Relaxed point defects in CaPd2Ag (I4/mmm)

Each is one defect in a periodic cell, named by the atoms that it adds and removes. Nearby atoms may have rearranged, and its site needn't be the most stable one. Unless it was free, the lattice is the bulk crystal's, which may come from another functional.

One Pd vacancy (Ag12Ca12Pd23), relaxed in PBEsol:
47
Lattice="8.4656 -4.2328 0 2.1164 6.3492 -7.7414 -2.1164 6.3492 7.7414" pbc="T T T"
Ag 4.211 4.228 -5.835
Ag 8.396 4.214 -5.793
Ca 2.104 6.433 -5.649
Pd 8.367 2.003 -3.873
Pd 4.233 2.113 -3.864
Pd 2.117 4.203 -3.869
Pd 6.353 4.196 -3.86
Pd 4.332 6.227 -3.867
Ca 8.572 4.235 -2.095
Ca 4.119 8.464 -2.126
Ca 4.245 0.028 -1.887
Ca 8.455 -0.045 -1.9
Ag 2.114 2.116 -1.906
Ag 6.371 2.115 -1.902
Ca 4.235 4.205 -1.889
Ag 2.104 6.27 -1.944
Ag 6.348 6.362 -1.905
Pd 4.213 6.397 -0.058
Pd 2.106 8.463 -0.075
Pd 4.192 10.533 -0.051
Pd 4.25 2.117 0.016
Pd 6.427 4.234 -0.05
Pd 0.018 6.324 0
Pd 6.313 8.479 -0.001
Pd 0.014 10.599 -0.013
Pd 2.07 0.034 0.053
Pd 6.397 -0.017 0.052
Pd -0.006 2.121 0.092
Pd 2.073 4.197 0.062
Ca 4.232 -0.02 1.894
Ag 6.378 2.12 1.909
Ca 4.281 4.268 1.88
Ag 2.096 6.342 1.908
Ag 6.372 6.36 1.884
Ca 4.188 8.447 1.902
Ca 0.014 8.465 1.906
Ag 2.172 2.122 1.985
Ca -0.008 4.135 2.132
Pd 6.235 0.116 3.879
Pd 4.24 2.161 3.863
Pd 6.351 4.24 3.862
Pd 2.224 4.349 3.869
Pd 4.236 6.347 3.871
Pd -0.003 6.386 3.882
Ag 4.217 4.225 5.842
Ag -0.012 4.314 5.79
Ca 6.329 2.162 5.853
